Relaxed structures from a DFT study of gaseous thd; name: the neutral radical of the 2,2,6,6-tetramethyl-3,5-heptanedionato ligand

They can include metastable forms and fragments. An ion may have rearranged or come apart. Learned potentials proposed many of the starting structures.

The neutral form of the molecule with SMILES CC(C)(C)C(=O)C=C([O])C(C)(C)C (11 C, 19 H and 2 O atoms, doublet), relaxed in ωB97X-D3(BJ):
32
pbc="F F F"
C -3.122 2.207 0.076
C -1.967 1.32 0.569
C -2.363 0.672 1.91
C -0.701 2.176 0.727
C -1.766 0.204 -0.467
O -2.704 -0.219 -1.128
C -0.455 -0.416 -0.783
C 0.625 -0.797 0.127
O 0.488 -0.721 1.343
C 1.926 -1.327 -0.503
C 2.957 -1.566 0.605
C 2.464 -0.286 -1.5
C 1.629 -2.654 -1.227
H -2.879 2.682 -0.888
H -4.043 1.624 -0.058
H -3.312 3.003 0.812
H -3.285 0.082 1.794
H -2.554 1.463 2.654
H -1.566 0.02 2.29
H 0.118 1.619 1.2
H -0.927 3.045 1.365
H -0.355 2.561 -0.247
H -0.398 -0.755 -1.821
H 2.592 -2.303 1.335
H 3.895 -1.939 0.166
H 3.173 -0.637 1.154
H 1.77 -0.112 -2.337
H 3.417 -0.636 -1.927
H 2.65 0.68 -1.004
H 0.922 -2.528 -2.061
H 2.563 -3.065 -1.642
H 1.21 -3.398 -0.531

The cation of the molecule with SMILES CC(C)(C)C(=O)C=C([O])C(C)(C)C (11 C, 19 H and 2 O atoms, charge +1, singlet), relaxed in ωB97X-D3(BJ):
32
pbc="F F F"
C -0.947 2.069 0.973
C -1.328 0.588 1.12
C -2.773 0.389 0.614
C -1.198 0.182 2.605
C -0.39 -0.283 0.286
O 0.501 0.367 -0.355
C -0.496 -1.694 0.226
C -1.433 -2.409 0.895
O -2.185 -3.081 1.421
C 1.601 -0.114 -1.287
C 2.252 1.21 -1.668
C 0.967 -0.78 -2.501
C 2.566 -0.993 -0.504
H 0.076 2.264 1.322
H -1.027 2.408 -0.07
H -1.637 2.67 1.582
H -2.857 0.625 -0.457
H -3.435 1.074 1.164
H -3.161 -0.628 0.778
H -1.549 -0.839 2.815
H -1.815 0.862 3.21
H -0.157 0.271 2.953
H 0.172 -2.316 -0.367
H 2.647 1.721 -0.779
H 3.086 1.019 -2.359
H 1.53 1.871 -2.168
H 0.198 -0.13 -2.944
H 0.526 -1.764 -2.293
H 1.753 -0.93 -3.255
H 2.169 -1.986 -0.255
H 3.461 -1.149 -1.124
H 2.885 -0.492 0.422

The anion of the molecule with SMILES CC(C)(C)C(=O)C=C([O])C(C)(C)C (11 C, 19 H and 2 O atoms, charge -1, singlet), relaxed in ωB97X-D3(BJ):
32
pbc="F F F"
C -3.882 -0.5 -0.132
C -2.423 -0.24 0.27
C -2.007 -1.289 1.316
C -2.316 1.182 0.847
C -1.515 -0.364 -0.985
O -2.075 -0.632 -2.065
C -0.081 -0.187 -0.952
C 0.828 0.123 0.081
O 0.582 0.333 1.297
C 2.351 0.23 -0.283
C 2.807 1.648 0.099
C 2.702 -0.023 -1.755
C 3.096 -0.795 0.588
H -4.222 0.222 -0.891
H -4.005 -1.505 -0.564
H -4.531 -0.413 0.757
H -2.092 -2.305 0.893
H -2.674 -1.23 2.196
H -0.974 -1.117 1.649
H -1.287 1.393 1.17
H -2.988 1.288 1.719
H -2.622 1.925 0.09
H 0.332 -0.331 -1.95
H 2.565 1.85 1.152
H 3.896 1.765 -0.05
H 2.292 2.402 -0.521
H 2.407 -1.035 -2.074
H 3.793 0.075 -1.9
H 2.205 0.699 -2.421
H 2.791 -1.823 0.324
H 4.189 -0.712 0.445
H 2.858 -0.631 1.649
